Relaxed structures from a DFT study of these cases:
- an O vacancy with added H near the interface of amorphous Al2O3 on β-Ga2O3(-201)
- an O vacancy near the interface of amorphous Al2O3 on β-Ga2O3(-201)

They can include metastable forms and reference structures, such as a clean host or a free molecule. Learned potentials proposed many of the starting structures, and made any amorphous part.

A periodic cell (Al48Ga60HO161, charge +3), relaxed in r2SCAN:
270
Lattice="10.5862 0 0 0.3246 10.5813 0 0 0 25.3893" pbc="T T T"
Al 0.483 9.942 0.038
Ga 5.981 8.693 0.132
Ga 3.69 6.66 0.224
Ga 7.841 0.156 0.43
Ga 9.896 2.258 0.371
Ga 1.704 4.238 0.45
O 3.392 4.859 0.819
O 5.458 6.949 0.778
O 7.621 9.082 1.033
O 1.002 2.674 1.091
O 6.215 4.021 1.15
O 0.422 5.524 1.079
O 4.775 9.955 1.097
O 9.604 0.476 1.186
O 3.896 1.917 1.23
O 8.406 6.144 1.161
O 6.657 1.44 1.252
O 2.617 7.692 1.283
O 10.497 8.494 1.314
O 1.86 10.429 1.316
O 8.826 3.388 1.415
Ga 6.462 5.883 2.013
Ga 4.348 3.758 2.085
Ga 2.086 1.596 2.235
Ga 1.048 7.179 2.242
Ga 8.698 8.02 2.187
Ga 3.225 9.272 2.157
Ga 5.078 0.788 2.408
Ga 7.277 2.894 2.473
Ga 9.387 4.941 2.479
Ga 10.847 10.102 2.636
O 4.947 5.304 3.128
O 2.773 3.201 3.17
O 7.127 7.354 3.156
O 3.326 0.375 3.293
O 5.512 2.516 3.33
O 9.9 6.704 3.266
O 7.671 4.629 3.357
O 2.07 6.026 3.444
O 4.284 8.186 3.429
O 1.492 8.819 3.412
O 0.637 1.065 3.499
O 9.265 9.436 3.47
O 6.453 10.253 3.517
O 8.322 1.762 3.608
O 10.517 3.924 3.589
Ga 3.786 6.487 3.946
Ga 5.99 8.528 4.003
Ga 10.01 2.251 4.147
Ga 1.661 4.346 4.066
Ga 7.796 0.095 4.151
Ga 3.197 0.484 5.142
Ga 9.755 6.851 5.125
Ga 5.38 2.616 5.181
Ga 7.562 4.732 5.198
Ga 1.378 8.922 5.243
O 4.886 0.938 5.739
O 7.063 3.058 5.777
O 9.254 5.188 5.76
O 0.835 7.26 5.78
O 3.052 9.411 5.78
O 4.218 3.801 5.942
O 1.485 4.454 5.946
O 3.658 6.58 5.873
O 5.861 8.684 5.902
O 7.683 0.233 6.006
O 2.07 1.663 5.984
O 9.864 2.346 6.008
O 6.411 5.92 5.955
O 8.616 8.014 5.978
O 10.793 10.128 6.005
Ga 4.845 5.342 6.914
Ga 7.044 7.455 6.935
Ga 4.091 8.317 6.93
Ga 0.504 1.091 6.974
Ga 8.099 1.985 7.013
Ga 2.682 3.206 6.955
Ga 10.286 4.103 6.977
Ga 1.895 6.196 6.951
Ga 9.225 9.563 6.976
Ga 6.246 10.452 6.966
O 9.297 0.728 8.044
O 6.545 1.402 8.04
O 0.915 2.84 7.98
O 8.73 3.522 8.026
O 3.094 4.982 7.983
O 0.346 5.615 8.043
O 5.272 7.085 7.962
O 2.529 7.731 8.002
O 7.453 9.196 7.996
O 4.716 9.848 8
O 5.849 4.294 8.236
O 1.512 0.037 8.279
O 3.699 2.17 8.257
O 8.043 6.401 8.262
O 10.24 8.525 8.268
Ga 9.755 6.832 8.74
Ga 3.233 0.464 8.751
Ga 5.395 2.606 8.796
Ga 7.554 4.704 8.757
Ga 1.369 8.918 8.773
Ga 0.784 2.911 9.806
Ga 2.972 5.091 9.824
Ga 5.16 7.194 9.794
Ga 7.323 9.333 9.828
Ga 9.169 0.81 9.887
O 2.434 3.441 10.435
O 6.824 7.667 10.444
O 0.265 1.278 10.477
O 4.622 5.573 10.478
O 8.988 9.72 10.534
O 3.091 0.601 10.64
O 10.162 4.064 10.58
O 4.039 8.426 10.587
O 6.174 10.535 10.616
O 8.032 2.004 10.73
O 5.294 2.74 10.695
O 7.406 4.79 10.654
O 1.822 6.291 10.697
O 9.665 6.955 10.657
O 1.232 8.983 10.697
Ga 0.229 5.579 11.46
Ga 3.494 2.374 11.647
Ga 7.797 6.503 11.555
Ga 2.548 7.846 11.557
Ga 4.633 9.973 11.607
Ga 1.333 0.228 11.665
Ga 6.453 1.453 11.67
Ga 8.611 3.571 11.681
Ga 5.651 4.462 11.737
Ga 10.094 8.661 11.716
O 9.1 5.333 12.589
O 4.702 1.139 12.707
O 1.95 1.78 12.669
O 4.063 3.926 12.677
O 6.27 6.02 12.698
O 2.841 9.561 12.685
O 10.668 10.244 12.679
O 1.199 4.685 12.834
O 5.644 8.888 12.842
O 7.477 0.336 12.886
O 6.952 3.268 12.875
O 8.445 7.885 12.881
O 9.6 2.604 13.026
O 3.371 6.871 12.973
O 0.311 7.51 13.132
Ga 9.165 0.855 13.379
Ga 0.773 2.991 13.355
Ga 2.883 5.142 13.396
Ga 5.105 7.242 13.421
Ga 7.327 9.247 13.435
Al 9.424 6.493 13.85
Al 4.609 1.183 14.49
Al 2.786 9.732 14.454
Al 6.844 3.256 14.681
Al 0.669 7.723 14.942
O 4.429 10.137 14.949
O 6.233 1.643 15.005
O 1.281 0.298 15.134
O 10.689 6.062 15.147
O 9.009 0.925 15.233
O 0.749 2.942 15.209
O 5.629 4.482 15.184
O 2.826 5.084 15.213
O 8.1 6.267 15.159
O 3.524 2.34 15.324
O 5.412 7.367 15.282
O 2.256 8.31 15.331
O 7.288 9.391 15.296
O 9.963 8.811 15.589
H 8.713 5.944 15.847
Al 6.388 5.989 15.799
Al 7.18 0.498 16.015
Al 1.921 1.757 15.969
Al 4.004 3.949 16.071
Al 10.603 10.454 16.133
O 7.998 3.2 16.192
Al 5.521 9.026 16.222
Al 9.829 2.831 16.256
Al 1.341 5.231 16.419
Al 8.478 8.606 16.755
O 5.601 0.142 17
O 10.611 1.456 17.16
O 10.529 4.242 17.189
Al 2.355 8.389 17.212
O 1.398 6.867 17.299
O 3.982 9.09 17.327
O 8.592 10.392 17.335
O 2.654 4.262 17.4
O 6.863 5.452 17.38
O 6.778 8.209 17.435
O 2.586 1.108 17.533
O 1.046 9.604 17.47
O 5.092 3.616 17.602
O 9.258 7.258 17.728
Al 4.089 0.205 17.909
Al 6.962 3.615 17.879
Al 1.051 0.558 18.333
Al 8.148 6.038 18.415
Al 3.817 4.203 18.704
Al 0.307 7.431 18.736
O 8.458 4.303 18.83
O 6.74 2.024 18.873
Al 10.225 4.163 18.929
Al 7.778 0.549 18.952
Al 6.593 8.32 19.217
O 2.137 7.978 19.466
O 4.453 0.521 19.628
O 4.18 5.643 19.632
O 10.683 5.791 19.572
O 4.901 8.418 19.744
O 0.487 2.912 19.826
O 7.465 6.852 19.789
O 7.543 9.666 19.796
O 9.174 0.736 19.918
O 3.511 2.989 19.944
O 10.313 8.632 19.92
O 1.199 0.228 19.976
Al 3.603 7.244 20.142
Al 5.289 2.157 20.19
Al 1.973 3.103 20.807
Al 4.441 9.815 20.814
O 5.866 3.771 20.876
Al 1.243 9.167 20.863
Al 10.554 1.317 20.957
Al 9.086 9.619 20.953
Al 5.041 5.333 21.317
Al 0.334 5.838 21.335
Al 7.992 6.518 21.467
O 1.68 4.686 21.656
O 2.933 9.447 21.74
O 9.249 5.248 21.83
O 4.089 6.883 21.803
O 5.495 1.512 21.877
O 1.592 1.864 21.948
O 10.632 10.259 21.932
O 0.953 7.361 21.96
O 8.682 8.05 21.961
O 6.4 6.259 22.1
O 5.562 9.362 22.088
O 9.523 2.233 22.247
O 7.855 0.002 22.33
Al 5.64 3.148 22.728
O 4.296 4.382 22.687
Al 6.192 0.108 22.754
Al 5.487 7.677 22.846
Al 8.913 3.75 22.92
Al 2.675 4.768 23.167
Al 9.278 0.679 23.26
O 7.207 3.718 23.467
Al 3.121 9.431 23.558
Al 1.755 1.742 23.684
Al 1.015 7.39 23.717
Al 8.648 8.297 23.725
O 6.933 7.979 23.995
O 3.078 0.553 24.077
O 2.079 3.426 24.15
O 2.229 6.154 24.19
O 9.905 7.045 24.227
O 4.282 8.185 24.184
O 1.543 8.973 24.247
O 0.257 1.043 24.362
O 5.29 2.418 24.362
O 9.774 4.168 24.414
O 9.435 9.742 24.414
O 6.219 10.516 24.5
O 8.278 1.687 24.677
Al 4.507 0.985 25.139
Al 6.826 2.892 25.136
Al 9.613 5.674 25.306

A periodic cell (Al48Ga60HO161, charge +3), relaxed in r2SCAN:
270
Lattice="10.5862 0 0 0.3246 10.5813 0 0 0 25.3893" pbc="T T T"
Al 0.483 9.944 0.044
Ga 5.984 8.69 0.135
Ga 3.698 6.657 0.231
Ga 7.847 0.155 0.432
Ga 9.9 2.259 0.37
Ga 1.712 4.237 0.45
O 3.401 4.855 0.818
O 5.464 6.949 0.786
O 7.626 9.079 1.034
O 1.01 2.672 1.088
O 6.225 4.018 1.148
O 0.426 5.52 1.08
O 4.78 9.954 1.097
O 9.609 0.477 1.187
O 3.905 1.916 1.232
O 8.408 6.14 1.172
O 6.663 1.439 1.251
O 2.622 7.692 1.285
O 10.501 8.495 1.319
O 1.865 10.43 1.321
O 8.84 3.391 1.421
Ga 6.473 5.884 2.018
Ga 4.357 3.758 2.087
Ga 2.093 1.597 2.237
Ga 1.055 7.18 2.248
Ga 8.704 8.023 2.194
Ga 3.231 9.273 2.163
Ga 5.085 0.789 2.411
Ga 7.286 2.896 2.473
Ga 9.397 4.942 2.49
Ga 10.855 10.105 2.641
O 4.958 5.304 3.128
O 2.783 3.202 3.169
O 7.136 7.356 3.163
O 3.335 0.378 3.296
O 5.523 2.517 3.333
O 9.91 6.706 3.271
O 7.679 4.629 3.364
O 2.083 6.027 3.445
O 4.294 8.187 3.43
O 1.502 8.822 3.414
O 0.645 1.068 3.503
O 9.273 9.44 3.474
O 6.462 10.255 3.52
O 8.331 1.765 3.611
O 10.53 3.926 3.596
Ga 3.8 6.487 3.95
Ga 5.999 8.53 4.01
Ga 1.675 4.348 4.07
Ga 7.803 0.098 4.157
Ga 10.019 2.254 4.152
Ga 3.209 0.498 5.147
Ga 9.767 6.856 5.133
Ga 5.394 2.625 5.186
Ga 7.573 4.74 5.206
Ga 1.395 8.93 5.246
O 4.9 0.946 5.743
O 7.078 3.064 5.785
O 9.266 5.192 5.765
O 0.85 7.266 5.777
O 3.071 9.422 5.779
O 4.236 3.813 5.947
O 1.502 4.464 5.948
O 3.68 6.585 5.873
O 5.874 8.689 5.909
O 7.696 0.238 6.011
O 2.083 1.684 5.983
O 9.878 2.357 6.014
O 6.426 5.928 5.969
O 8.626 8.018 5.983
O 10.81 10.135 6.011
Ga 4.861 5.351 6.93
Ga 1.915 6.203 6.949
Ga 4.113 8.324 6.933
Ga 0.52 1.108 6.976
Ga 8.114 1.993 7.02
Ga 2.699 3.222 6.965
Ga 10.303 4.111 6.982
Ga 7.058 7.46 6.953
Ga 9.241 9.565 6.98
Ga 6.26 10.46 6.971
O 9.313 0.735 8.043
O 0.929 2.865 7.997
O 8.752 3.525 8.048
O 3.116 4.994 7.989
O 0.364 5.622 8.037
O 5.287 7.096 7.987
O 2.547 7.743 7.979
O 7.466 9.2 8.001
O 4.734 9.857 8.007
O 6.566 1.406 8.052
O 5.873 4.299 8.244
O 1.535 0.062 8.26
O 3.722 2.184 8.256
O 8.061 6.407 8.276
O 10.255 8.524 8.27
Ga 3.251 0.481 8.748
Ga 9.778 6.827 8.749
Ga 1.395 8.938 8.737
Ga 5.416 2.614 8.805
Ga 7.573 4.712 8.772
Ga 0.786 2.984 9.829
Ga 2.988 5.112 9.834
Ga 5.154 7.211 9.83
Ga 7.327 9.342 9.829
Ga 9.186 0.838 9.879
O 2.461 3.455 10.445
O 0.271 1.335 10.48
O 4.653 5.564 10.487
O 6.836 7.681 10.472
O 8.993 9.747 10.527
O 3.12 0.619 10.634
O 4.013 8.409 10.633
O 1.262 9.063 10.623
O 6.184 10.534 10.637
O 5.321 2.741 10.703
O 10.197 4.143 10.654
O 7.436 4.797 10.675
O 1.828 6.303 10.666
O 9.647 6.96 10.667
O 8.058 2.013 10.761
Ga 1.365 0.25 11.615
Ga 3.523 2.375 11.64
Ga 0.267 5.677 11.58
Ga 7.842 6.519 11.56
Ga 2.46 7.852 11.634
Ga 10.149 8.68 11.623
Ga 4.638 9.948 11.617
Ga 6.468 1.452 11.689
Ga 8.644 3.591 11.698
Ga 5.685 4.47 11.744
O 4.721 1.135 12.72
O 1.977 1.782 12.671
O 4.113 3.908 12.698
O 9.071 5.343 12.688
O 6.322 6.028 12.723
O 2.867 9.599 12.671
O 10.707 10.235 12.653
O 0.679 7.569 12.797
O 7.504 0.338 12.911
O 6.958 3.245 12.899
O 1.251 4.693 12.871
O 5.692 8.878 12.856
O 9.634 2.624 13.033
O 3.428 6.853 12.96
O 8.584 7.88 12.952
Ga 9.21 0.858 13.315
Ga 0.814 2.999 13.361
Ga 2.946 5.143 13.382
Ga 5.136 7.24 13.444
Ga 7.384 9.23 13.427
Al 9.09 6.365 14.096
Al 2.75 9.768 14.428
Al 4.58 1.167 14.494
Al 0.614 7.781 14.605
Al 6.813 3.231 14.694
O 10.629 6.165 15.018
O 4.396 10.123 14.956
O 6.198 1.616 15.083
O 1.25 0.279 15.168
O 9.114 0.997 15.168
O 0.726 2.945 15.225
O 5.632 4.483 15.214
O 2.874 5.09 15.209
O 2.163 8.303 15.218
O 3.487 2.316 15.337
O 7.909 6.645 15.348
O 5.25 7.333 15.329
O 7.232 9.354 15.287
O 9.908 8.782 15.447
Al 6.324 6.026 15.895
Al 1.871 1.729 16
Al 9.708 2.551 16.019
Al 7.021 0.39 16.107
O 8.017 3.248 16.129
Al 4.014 3.905 16.07
Al 5.42 8.963 16.224
Al 10.435 10.385 16.202
Al 1.491 5.307 16.389
Al 8.38 8.158 16.416
H 9.86 5.084 16.832
Al 2.256 8.402 17.041
O 5.521 0.036 17.062
O 10.52 4.426 17.12
O 10.591 1.481 17.174
O 1.441 6.854 17.319
O 3.871 9.051 17.307
O 8.627 10.518 17.264
O 2.627 4.238 17.398
O 6.743 8.119 17.399
O 6.758 5.4 17.467
O 0.943 9.559 17.472
O 2.53 1.067 17.559
O 5.054 3.544 17.597
O 9.273 7.153 17.701
Al 6.933 3.591 17.885
Al 4.002 0.14 17.953
Al 0.981 0.524 18.345
Al 8.09 6.029 18.418
Al 3.805 4.182 18.702
Al 0.311 7.433 18.749
O 8.487 4.291 18.77
Al 7.826 0.551 18.913
O 6.744 2.007 18.857
Al 10.229 4.168 18.959
Al 6.601 8.335 19.181
O 4.422 0.509 19.645
O 4.175 5.629 19.613
O 10.703 5.775 19.58
O 2.079 7.931 19.573
O 4.893 8.426 19.709
O 0.516 2.908 19.784
O 7.461 6.867 19.796
O 7.557 9.68 19.756
O 9.212 0.734 19.894
O 3.506 2.978 19.947
O 10.281 8.611 19.933
O 1.203 0.185 19.98
Al 3.6 7.234 20.119
Al 5.28 2.136 20.184
Al 1.974 3.1 20.808
Al 4.43 9.795 20.826
O 5.867 3.76 20.854
Al 1.237 9.116 20.882
Al 9.078 9.61 20.948
Al 10.573 1.28 20.969
Al 5.046 5.327 21.302
Al 0.34 5.841 21.345
Al 7.991 6.522 21.472
O 1.677 4.678 21.661
O 9.248 5.243 21.82
O 4.104 6.881 21.779
O 2.932 9.44 21.765
O 5.49 1.506 21.875
O 1.588 1.856 21.942
O 10.626 10.245 21.939
O 0.928 7.359 21.996
O 8.668 8.053 21.974
O 6.405 6.24 22.105
O 5.578 9.345 22.076
O 9.531 2.227 22.236
O 7.853 0.013 22.313
Al 6.191 0.101 22.746
Al 5.64 3.141 22.721
O 4.296 4.375 22.671
Al 5.49 7.665 22.843
Al 8.915 3.742 22.915
Al 2.679 4.762 23.168
Al 9.274 0.674 23.257
O 7.208 3.707 23.457
Al 3.117 9.422 23.573
Al 1.756 1.736 23.683
Al 1.008 7.381 23.747
Al 8.644 8.288 23.739
O 6.929 7.969 24.001
O 3.076 0.548 24.083
O 2.085 3.419 24.148
O 2.231 6.144 24.197
O 9.895 7.038 24.247
O 4.282 8.173 24.183
O 1.54 8.966 24.266
O 0.257 1.039 24.36
O 5.289 2.416 24.359
O 9.773 4.161 24.411
O 9.428 9.742 24.415
O 6.218 10.512 24.493
O 8.281 1.687 24.676
Al 4.509 0.982 25.139
Al 6.825 2.887 25.132
Al 9.608 5.659 25.316

A periodic cell (Al48Ga60HO161, charge +3), relaxed in r2SCAN:
270
Lattice="10.5862 0 0 0.3246 10.5813 0 0 0 25.3893" pbc="T T T"
Ga 5.978 8.725 0.139
Al 0.453 9.985 0.051
Ga 3.704 6.69 0.23
Ga 7.841 0.185 0.435
Ga 9.901 2.29 0.37
Ga 1.728 4.269 0.432
O 3.415 4.886 0.805
O 5.47 6.976 0.776
O 0.442 5.557 1.048
O 7.615 9.112 1.034
O 1.023 2.704 1.06
O 4.775 9.991 1.088
O 9.603 0.508 1.192
O 6.225 4.056 1.185
O 8.413 6.166 1.168
O 6.67 1.473 1.274
O 3.892 1.937 1.271
O 2.625 7.724 1.274
O 10.497 8.523 1.313
O 1.864 10.461 1.317
O 8.815 3.414 1.401
Ga 6.473 5.911 2.019
Ga 4.357 3.788 2.099
Ga 2.096 1.626 2.237
Ga 1.059 7.201 2.233
Ga 8.71 8.047 2.184
Ga 3.225 9.298 2.173
Ga 5.089 0.815 2.438
Ga 7.293 2.919 2.514
Ga 9.396 4.966 2.477
Ga 10.866 10.127 2.642
O 4.965 5.329 3.125
O 7.148 7.374 3.148
O 2.785 3.232 3.161
O 3.346 0.385 3.301
O 5.533 2.534 3.348
O 9.928 6.72 3.257
O 7.7 4.646 3.371
O 2.095 6.049 3.424
O 4.311 8.203 3.413
O 1.521 8.841 3.401
O 0.658 1.092 3.485
O 9.286 9.454 3.461
O 6.48 10.267 3.51
O 8.353 1.776 3.607
O 10.542 3.94 3.559
Ga 3.809 6.508 3.942
Ga 6.014 8.543 4.003
Ga 7.822 0.108 4.15
Ga 10.04 2.275 4.146
Ga 1.679 4.375 4.057
Ga 9.81 6.85 5.125
Ga 3.251 0.488 5.154
Ga 5.431 2.617 5.201
Ga 7.617 4.737 5.213
Ga 1.441 8.921 5.236
O 4.946 0.931 5.735
O 9.316 5.183 5.75
O 7.124 3.055 5.769
O 0.898 7.256 5.755
O 3.119 9.405 5.765
O 2.113 1.684 5.944
O 4.268 3.809 5.928
O 1.531 4.461 5.929
O 6.465 5.936 5.936
O 3.717 6.58 5.856
O 5.917 8.687 5.897
O 7.742 0.228 5.999
O 9.924 2.35 5.999
O 8.671 8.021 5.957
O 10.859 10.126 5.99
Ga 2.731 3.21 6.94
Ga 4.902 5.35 6.9
Ga 1.955 6.191 6.938
Ga 7.108 7.457 6.931
Ga 4.164 8.314 6.926
Ga 0.573 1.098 6.959
Ga 8.165 1.976 7.001
Ga 10.352 4.101 6.982
Ga 9.294 9.553 6.965
Ga 6.312 10.446 6.971
O 9.377 0.714 8.011
O 6.613 1.397 8.017
O 0.986 2.848 7.983
O 8.802 3.506 8.011
O 3.153 4.97 7.965
O 0.41 5.618 8.019
O 5.346 7.08 7.962
O 2.608 7.719 7.954
O 7.524 9.188 7.994
O 4.787 9.837 7.998
O 1.609 0.046 8.226
O 3.756 2.151 8.2
O 5.929 4.296 8.179
O 8.124 6.399 8.224
O 10.322 8.507 8.248
Ga 5.446 2.612 8.728
Ga 7.632 4.706 8.712
Ga 9.827 6.816 8.748
Ga 1.467 8.922 8.696
Ga 3.317 0.461 8.757
Ga 9.284 0.793 9.846
Ga 0.885 2.93 9.829
Ga 3.024 5.06 9.81
Ga 5.243 7.161 9.806
Ga 7.404 9.295 9.835
O 0.378 1.263 10.434
O 4.696 5.516 10.427
O 2.561 3.397 10.451
O 6.924 7.626 10.455
O 9.088 9.697 10.49
O 3.229 0.556 10.649
O 5.34 2.724 10.583
O 10.288 4.104 10.585
O 7.534 4.769 10.589
O 1.88 6.25 10.648
O 4.093 8.327 10.62
O 1.395 9.017 10.576
O 6.233 10.479 10.616
O 8.139 1.94 10.711
O 9.696 6.957 10.662
Ga 5.793 4.418 11.539
Ga 10.321 8.651 11.497
Ga 1.468 0.215 11.619
Ga 6.534 1.397 11.641
Ga 8.727 3.528 11.633
Ga 0.335 5.613 11.594
Ga 7.921 6.478 11.591
Ga 2.553 7.761 11.63
Ga 4.733 9.838 11.613
Ga 3.614 2.293 11.654
O 9.19 5.226 12.577
O 6.363 5.911 12.619
O 2.983 9.528 12.636
O 10.808 10.166 12.604
O 2.043 1.739 12.657
O 6.895 3.158 12.679
O 0.715 7.505 12.727
O 4.916 1.358 12.783
O 4.252 3.839 12.799
O 5.782 8.796 12.835
O 7.581 0.193 12.86
O 9.726 2.54 12.939
O 1.356 4.607 12.864
O 3.515 6.762 12.975
Ga 9.263 0.79 13.212
O 8.477 7.586 13.222
Ga 0.873 2.927 13.407
Ga 5.255 7.139 13.405
Ga 3.007 5.083 13.506
Ga 7.44 9.147 13.575
Al 5.575 2.845 13.87
Al 9.053 6.037 14.119
Al 2.892 9.639 14.388
Al 0.503 7.721 14.533
O 10.578 6.105 15.003
O 4.507 9.873 14.996
O 1.42 0.199 15.11
O 9.259 0.831 15.056
O 6.25 1.607 15.097
O 2.106 8.213 15.114
O 5.315 4.165 15.153
O 7.882 5.246 15.164
O 0.891 2.883 15.275
O 2.772 5.004 15.311
O 5.491 7.075 15.277
O 9.941 8.828 15.409
O 7.197 9.159 15.37
O 3.584 2.12 15.62
H 8.134 4.376 15.607
Al 4.806 0.799 15.666
Al 6.218 5.534 15.786
Al 7.774 1.282 15.944
Al 10.751 10.341 15.94
Al 1.935 1.582 16.122
Al 3.877 3.815 16.244
Al 5.523 8.752 16.234
Al 10.075 2.841 16.412
O 8.341 2.877 16.419
Al 1.329 5.215 16.487
Al 8.377 8.795 16.706
Al 2.246 8.226 16.912
O 0.195 1.337 17.113
O 5.272 0.001 17.151
O 8.113 0.034 17.251
O 10.514 4.321 17.259
O 3.88 8.703 17.263
O 1.371 6.787 17.355
O 0.937 9.405 17.417
O 2.51 4.158 17.495
O 6.618 5.434 17.478
O 6.736 8.199 17.548
O 2.558 0.723 17.631
O 9.184 7.427 17.68
O 4.929 3.631 17.752
Al 4.243 10.301 18.211
Al 7.952 6.266 18.283
Al 0.975 0.309 18.352
Al 6.618 3.869 18.6
Al 0.243 7.571 18.704
Al 3.669 4.271 18.8
Al 7.678 0.656 18.923
O 8.343 4.569 18.941
O 6.594 2.051 19.016
Al 10.085 4.341 18.985
Al 6.508 8.447 19.274
O 3.982 5.797 19.586
O 10.634 5.937 19.596
O 1.979 8.082 19.609
O 4.736 8.686 19.657
O 4.284 0.591 19.781
O 7.334 6.963 19.796
O 7.46 9.785 19.805
O 9.098 0.809 19.881
O 0.319 3.049 19.887
O 10.196 8.728 19.927
O 1.099 0.252 20.02
O 3.379 3.077 20.061
Al 3.487 7.39 20.094
Al 5.102 2.208 20.169
O 5.791 4.054 20.274
Al 1.814 3.191 20.833
Al 10.453 1.389 20.932
Al 1.125 9.191 20.936
Al 8.998 9.714 20.936
Al 4.299 9.921 20.961
Al 5.026 5.472 21.17
Al 0.282 5.947 21.34
Al 7.956 6.58 21.428
O 1.62 4.784 21.681
O 4.138 7.042 21.711
O 9.205 5.32 21.848
O 5.481 1.762 21.908
O 2.829 9.517 21.852
O 10.536 10.331 21.948
O 1.495 1.924 21.956
O 0.876 7.459 22.012
O 8.611 8.119 21.954
O 6.378 6.28 22.102
O 5.529 9.472 22.105
O 7.793 0.096 22.325
O 9.443 2.293 22.251
O 4.32 4.447 22.532
Al 6.147 0.249 22.746
Al 5.487 7.747 22.84
Al 8.87 3.816 22.921
Al 5.546 3.224 22.953
Al 2.684 4.821 23.122
Al 9.232 0.737 23.257
O 7.155 3.772 23.496
Al 3.081 9.471 23.638
Al 1.725 1.788 23.678
Al 8.626 8.34 23.716
Al 0.996 7.425 23.758
O 6.909 8.032 23.995
O 3.056 0.607 24.102
O 2.136 3.47 24.121
O 2.26 6.202 24.162
O 9.878 7.088 24.241
O 4.273 8.224 24.189
O 1.51 9.004 24.303
O 0.23 1.091 24.364
O 9.755 4.204 24.407
O 9.397 9.791 24.415
O 5.871 0.02 24.487
O 5.244 2.494 24.502
O 8.259 1.73 24.688
Al 4.476 0.994 25.193
Al 6.851 2.908 25.223
Al 9.608 5.704 25.305
